Relaxed crystal structures

NaGe30MoTe32 (R3m), relaxed in r2SCAN+rVV10:
{"group": "R3m", "cell": {"a": 16.694, "c": 21.494}, "sites": [["Mo", "3a", 0, 0, 0.9899], ["Ge", "9b", 0.2511, 0.7489, 0.0036], ["Ge", "9b", 0.5022, 0.4978, -0.001], ["Ge", "9b", 0.7496, 0.2504, 0.0018], ["Ge", "18c", 0.252, -0.0002, 0.0027], ["Na", "3a", 0, 0, 0.4912], ["Ge", "9b", 0.2486, 0.7514, 0.502], ["Ge", "9b", 0.5016, 0.4984, 0.5026], ["Ge", "9b", 0.7493, 0.2507, 0.5015], ["Ge", "18c", 0.2498, 0.0027, 0.504], ["Te", "3a", 0, 0, 0.237], ["Te", "9b", 0.2477, 0.7523, 0.2398], ["Te", "9b", 0.4999, 0.5001, 0.2375], ["Te", "9b", 0.7464, 0.2536, 0.24], ["Te", "18c", 0.2492, 0.0011, 0.2371], ["Te", "3a", 0, 0, 0.7372], ["Te", "9b", 0.2535, 0.7465, 0.732], ["Te", "9b", 0.5002, 0.4998, 0.7375], ["Te", "9b", 0.7512, 0.2488, 0.7363], ["Te", "18c", 0.2492, -0.0002, 0.737]]}

Ge31TcTe32 (R3m), relaxed in r2SCAN+rVV10:
{"group": "R3m", "cell": {"a": 16.685, "c": 21.468}, "sites": [["Tc", "3a", 0, 0, 0.9892], ["Ge", "9b", 0.2499, 0.7501, 0.002], ["Ge", "9b", 0.4997, 0.5003, 0.0019], ["Ge", "9b", 0.7498, 0.2502, 0.0025], ["Ge", "18c", 0.2507, 0.0005, 0.0031], ["Ge", "3a", 0, 0, 0.5023], ["Ge", "9b", 0.2501, 0.7499, 0.5039], ["Ge", "9b", 0.5026, 0.4974, 0.4989], ["Ge", "9b", 0.7496, 0.2504, 0.5014], ["Ge", "18c", 0.2503, 0.0002, 0.5023], ["Te", "3a", 0, 0, 0.2367], ["Te", "9b", 0.25, 0.75, 0.2369], ["Te", "9b", 0.5, 0.5, 0.2372], ["Te", "9b", 0.7483, 0.2517, 0.2403], ["Te", "18c", 0.2496, 0.0003, 0.2361], ["Te", "3a", 0, 0, 0.7372], ["Te", "9b", 0.251, 0.749, 0.7357], ["Te", "9b", 0.5002, 0.4998, 0.7372], ["Te", "9b", 0.7499, 0.2501, 0.7366], ["Te", "18c", 0.2498, 0.0007, 0.7372]]}

LaGe30MoTe32 (R3m), relaxed in r2SCAN+rVV10:
{"group": "R3m", "cell": {"a": 16.784, "c": 21.536}, "sites": [["Mo", "3a", 0, 0, 0.9911], ["Ge", "9b", 0.2478, 0.7522, 0.0009], ["Ge", "9b", 0.5048, 0.4952, 0.9984], ["Ge", "9b", 0.7498, 0.2502, 0.0031], ["Ge", "18c", 0.2504, 0.0011, 0.0033], ["La", "3a", 0, 0, 0.485], ["Ge", "9b", 0.2506, 0.7494, 0.504], ["Ge", "9b", 0.5019, 0.4981, 0.5], ["Ge", "9b", 0.749, 0.251, 0.5015], ["Ge", "18c", 0.2528, -0.0004, 0.5031], ["Te", "3a", 0, 0, 0.2364], ["Te", "9b", 0.2464, 0.7536, 0.2399], ["Te", "9b", 0.5006, 0.4994, 0.2373], ["Te", "9b", 0.7469, 0.2531, 0.2413], ["Te", "18c", 0.2492, 0.0017, 0.2364], ["Te", "3a", 0, 0, 0.7372], ["Te", "9b", 0.2514, 0.7486, 0.7356], ["Te", "9b", 0.4996, 0.5004, 0.737], ["Te", "9b", 0.7532, 0.2468, 0.7331], ["Te", "18c", 0.249, -0.0004, 0.7373]]}

MgGe30TcTe32 (Cm), relaxed in r2SCAN+rVV10:
{"group": "Cm", "cell": {"a": 17.218, "b": 16.707, "c": 11.997, "beta": 87.44}, "sites": [["Tc", "2a", 0.0026, 0, 0.0012], ["Ge", "2a", 0.2636, 0, 0.0155], ["Ge", "2a", 0.5141, 0, 0.0155], ["Ge", "2a", 0.7665, 0, 0.0159], ["Ge", "4b", 0.2601, 0.2457, 0.0145], ["Ge", "4b", 0.516, 0.2495, 0.0151], ["Te", "4b", 0.1232, 0.1236, -0.0005], ["Te", "4b", 0.3738, 0.1249, -0.0003], ["Te", "4b", 0.6251, 0.1242, -0.0004], ["Te", "4b", 0.8786, 0.1229, 0.0017], ["Te", "2a", -0.0006, 0, 0.2488], ["Te", "2a", 0.2501, 0, 0.25], ["Te", "2a", 0.4996, 0, 0.2497], ["Te", "2a", 0.7499, 0, 0.2495], ["Te", "4b", 0.2498, 0.2501, 0.2486], ["Te", "4b", 0.5001, 0.2497, 0.2499], ["Ge", "4b", 0.1401, 0.1253, 0.2655], ["Ge", "4b", 0.3896, 0.1249, 0.2652], ["Ge", "4b", 0.6399, 0.125, 0.2648], ["Ge", "4b", 0.8904, 0.1252, 0.2662], ["Mg", "2a", 0.0077, 0, 0.5043], ["Ge", "2a", 0.2635, 0, 0.5154], ["Ge", "2a", 0.5144, 0, 0.5155], ["Ge", "2a", 0.7655, 0, 0.5154], ["Ge", "4b", 0.2621, 0.247, 0.5149], ["Ge", "4b", 0.5161, 0.2492, 0.5148], ["Te", "4b", 0.1246, 0.1259, 0.4989], ["Te", "4b", 0.374, 0.1246, 0.4996], ["Te", "4b", 0.6251, 0.1243, 0.4995], ["Te", "4b", 0.8768, 0.1233, 0.5005], ["Te", "2a", -0.0003, 0, 0.7555], ["Te", "2a", 0.2502, 0, 0.7501], ["Te", "2a", 0.4997, 0, 0.7498], ["Te", "2a", 0.7501, 0, 0.7497], ["Te", "4b", 0.25, 0.2502, 0.7492], ["Te", "4b", 0.5002, 0.2497, 0.7501], ["Ge", "4b", 0.1403, 0.1251, 0.7658], ["Ge", "4b", 0.3897, 0.125, 0.7655], ["Ge", "4b", 0.64, 0.1246, 0.7651], ["Ge", "4b", 0.8907, 0.1256, 0.7678]]}
